Relaxed surfaces of PdCs2I5Au (P4/mmm)

Miller indices refer to the conventional cell with roughly a = 8.5 Å, c = 5.4 Å. A slab's termination, or an adsorbate's site, needn't be the most stable one. Unless it was free, the lattice is the bulk crystal's, which may come from another functional.

A (102) slab (5 Au, 10 Cs, 25 I and 5 Pd atoms), relaxed in r2SCAN with the first 18 atoms held:
45
Lattice="8.3039 0 0 0 17.4745 0 0 0 28.5876" pbc="T T F"
I 1.882 17.376 11.943
I 6.422 17.376 11.943
Cs 0 6.482 12.649
I 4.152 6.482 12.649
Au 4.152 15.219 12.649
I 1.882 13.062 13.355
I 6.422 13.062 13.355
Cs 4.152 2.536 13.941
Pd 0 11.273 13.941
I 1.882 9.484 14.526
I 6.422 9.484 14.526
Au 4.152 7.327 15.232
Cs 0 16.064 15.232
I 4.152 16.064 15.232
I 1.882 5.17 15.938
I 6.422 5.17 15.938
Pd 0 3.381 16.524
Cs 4.152 12.118 16.524
I 1.884 11.272 8.408
I 6.419 11.272 8.408
Pd 0 9.48 8.643
Au 4.152 7.931 8.81
I 1.668 7.46 8.9
I 6.636 7.46 8.9
Cs 4.152 0.983 9.147
I 4.152 14.503 10.104
Cs 0 14.158 10.178
I 1.863 3.488 10.852
I 6.441 3.488 10.852
Pd 0 1.708 11.417
Cs 4.152 10.465 11.441
I 1.868 1.586 17.092
I 6.436 1.586 17.092
Cs 0 8.234 17.526
I 4.152 8.098 17.782
Au 4.152 16.698 17.847
I 1.868 14.388 18.601
I 6.436 14.388 18.601
Cs 4.152 4.114 18.721
Pd 0 12.742 19.414
Cs 0 17.375 19.983
Au 4.152 11.325 20.156
I 4.152 0.126 20.314
I 1.669 10.933 20.377
I 6.635 10.933 20.377

A (102) slab (10 Au, 20 Cs, 50 I and 10 Pd atoms), relaxed in r2SCAN with the first 32 atoms held:
90
Lattice="16.6078 0 0 0 17.4745 0 0 0 29.2935" pbc="T T F"
I 1.882 9.484 12.649
I 6.422 9.484 12.649
I 10.186 9.484 12.649
I 14.726 9.484 12.649
Au 4.152 7.327 13.355
Au 12.456 7.327 13.355
Cs 0 16.064 13.355
I 4.152 16.064 13.355
Cs 8.304 16.064 13.355
I 12.456 16.064 13.355
I 1.882 5.17 14.061
I 6.422 5.17 14.061
I 10.186 5.17 14.061
I 14.726 5.17 14.061
Pd 0 3.381 14.647
Pd 8.304 3.381 14.647
Cs 4.152 12.118 14.647
Cs 12.456 12.118 14.647
I 1.882 1.592 15.232
I 6.422 1.592 15.232
I 10.186 1.592 15.232
I 14.726 1.592 15.232
Cs 0 8.172 15.938
I 4.152 8.172 15.938
Cs 8.304 8.172 15.938
I 12.456 8.172 15.938
Au 4.152 16.909 15.938
Au 12.456 16.909 15.938
I 1.882 14.752 16.644
I 6.422 14.752 16.644
I 10.186 14.752 16.644
I 14.726 14.752 16.644
I 1.561 3.678 8.339
I 4.142 14.353 8.301
I 6.658 3.7 8.508
Cs 0.4 14.651 8.523
Au 4.105 3.335 8.588
I 14.571 3.583 8.863
I 10.267 3.404 8.986
Pd 8.235 1.753 9.298
Pd 16.521 1.887 9.323
I 9.764 17.125 9.649
Au 12.287 0.136 9.672
Cs 4.247 10.629 9.844
I 6.197 0.193 9.909
Cs 12.365 10.438 9.858
I 1.882 0.272 10.042
I 14.841 17.469 10.061
Au 4.247 15.304 10.745
I 4.137 6.568 10.819
I 12.445 6.596 10.811
Cs 8.341 6.361 10.981
Cs 16.582 6.356 10.974
I 14.76 13.029 11.248
I 10.188 13.057 11.493
I 1.881 13.056 11.599
I 6.466 13.094 11.617
Pd 0 11.258 12.036
Pd 8.316 11.281 12.108
Cs 4.184 2.62 12.21
Cs 12.44 2.675 12.198
Cs 4.136 4.087 17.095
Cs 12.488 4.142 17.084
Pd 0.012 12.955 17.185
Pd 8.304 12.978 17.258
I 14.77 11.142 17.677
I 10.185 11.18 17.694
I 1.884 11.179 17.8
I 6.456 11.207 18.045
Cs 0.037 0.401 18.313
Cs 8.278 0.406 18.32
I 4.141 0.166 18.483
I 12.441 0.194 18.475
Au 12.551 8.932 18.549
I 6.538 6.767 19.232
I 10.185 6.49 19.251
I 14.501 6.569 19.385
Cs 12.551 13.607 19.449
Cs 4.062 13.798 19.436
Au 3.983 6.626 19.622
I 1.46 7.112 19.645
Pd 8.217 4.875 19.971
Pd 16.539 5.008 19.995
I 1.963 3.358 20.308
I 6.267 3.179 20.431
Au 12.409 3.426 20.706
I 14.962 3.061 20.785
Cs 8.704 9.585 20.77
I 9.865 3.083 20.955
I 12.446 9.883 20.992

A (001) slab (6 Au, 12 Cs, 30 I and 6 Pd atoms), relaxed in r2SCAN with the first 24 atoms held:
54
Lattice="8.3039 0 0 0 16.6078 0 0 0 32.6849" pbc="T T F"
Cs 4.152 0 13.625
Cs 0 4.152 13.625
I 4.152 4.152 13.625
Cs 4.152 8.304 13.625
Cs 0 12.456 13.625
I 4.152 12.456 13.625
Pd 0 0 16.342
I 1.882 1.882 16.342
I 6.422 1.882 16.342
Au 4.152 4.152 16.342
I 1.882 6.422 16.342
I 6.422 6.422 16.342
Pd 0 8.304 16.342
I 1.882 10.186 16.342
I 6.422 10.186 16.342
Au 4.152 12.456 16.342
I 1.882 14.726 16.342
I 6.422 14.726 16.342
Cs 4.152 0 19.06
Cs 0 4.152 19.06
I 4.152 4.152 19.06
Cs 4.152 8.304 19.06
Cs 0 12.456 19.06
I 4.152 12.456 19.06
I 4.152 12.513 8.301
Cs 0 12.304 8.72
Cs 4.152 16.548 8.65
I 1.667 6.167 10.273
I 6.637 6.167 10.273
Au 4.152 6.62 10.347
Pd 0 8.168 10.652
I 1.868 1.946 10.842
I 6.435 1.946 10.842
Pd 0 0.086 10.9
Au 4.152 12.393 10.932
I 1.886 9.962 10.978
I 6.418 9.962 10.978
I 1.838 14.797 11.001
I 6.466 14.797 11.001
I 1.886 1.658 21.707
I 6.418 1.658 21.707
I 1.838 6.493 21.684
I 6.466 6.493 21.684
Au 4.152 4.089 21.753
Pd 0 8.39 21.785
I 1.868 10.25 21.843
I 6.435 10.25 21.843
Pd 0 16.472 22.033
Au 4.152 14.923 22.338
I 1.667 14.471 22.412
I 6.637 14.471 22.412
Cs 0 4 23.965
Cs 4.152 8.244 24.035
I 4.152 4.209 24.384

A (101) slab (6 Au, 12 Cs, 30 I and 6 Pd atoms), relaxed in r2SCAN with the first 22 atoms held:
54
Lattice="9.9244 0 0 0 16.6078 0 0 0 30.0226" pbc="T T F"
Cs 4.465 4.152 12.738
Au 9.427 4.152 12.738
Cs 4.465 12.456 12.738
Au 9.427 12.456 12.738
I 7.528 1.882 13.981
I 7.528 6.422 13.981
I 7.528 10.186 13.981
I 7.528 14.726 13.981
Cs 0.991 0 15.011
Pd 5.953 0 15.011
I 0.991 4.152 15.011
Cs 0.991 8.304 15.011
Pd 5.953 8.304 15.011
I 0.991 12.456 15.011
I 4.378 1.882 16.042
I 4.378 6.422 16.042
I 4.378 10.186 16.042
I 4.378 14.726 16.042
Au 2.479 4.152 17.285
Cs 7.441 4.152 17.285
Au 2.479 12.456 17.285
Cs 7.441 12.456 17.285
Cs 1.209 12.456 8.295
I 4.743 9.887 8.82
I 4.743 15.025 8.82
Au 4.663 12.456 9.041
I 4.769 1.934 9.503
I 4.769 6.369 9.503
Pd 3.184 0.004 10.325
Pd 3.184 8.3 10.325
I 8.209 4.152 10.452
I 8.028 12.456 10.504
Cs 8.054 0.148 10.669
Cs 8.054 8.156 10.669
I 1.628 10.221 11.262
I 1.628 14.691 11.262
I 1.644 1.773 11.48
I 1.644 6.531 11.48
I 0.338 10.076 18.543
I 0.338 14.835 18.543
I 0.353 1.917 18.761
I 0.353 6.387 18.761
Cs 3.852 8.452 19.353
Cs 3.852 16.46 19.353
I 3.878 4.152 19.518
I 3.697 12.456 19.571
Pd 8.721 8.307 19.697
Pd 8.721 16.604 19.697
I 7.136 10.238 20.52
I 7.136 14.673 20.52
Au 7.242 4.152 20.982
I 7.163 1.583 21.203
I 7.163 6.721 21.203
Cs 0.772 4.152 21.727
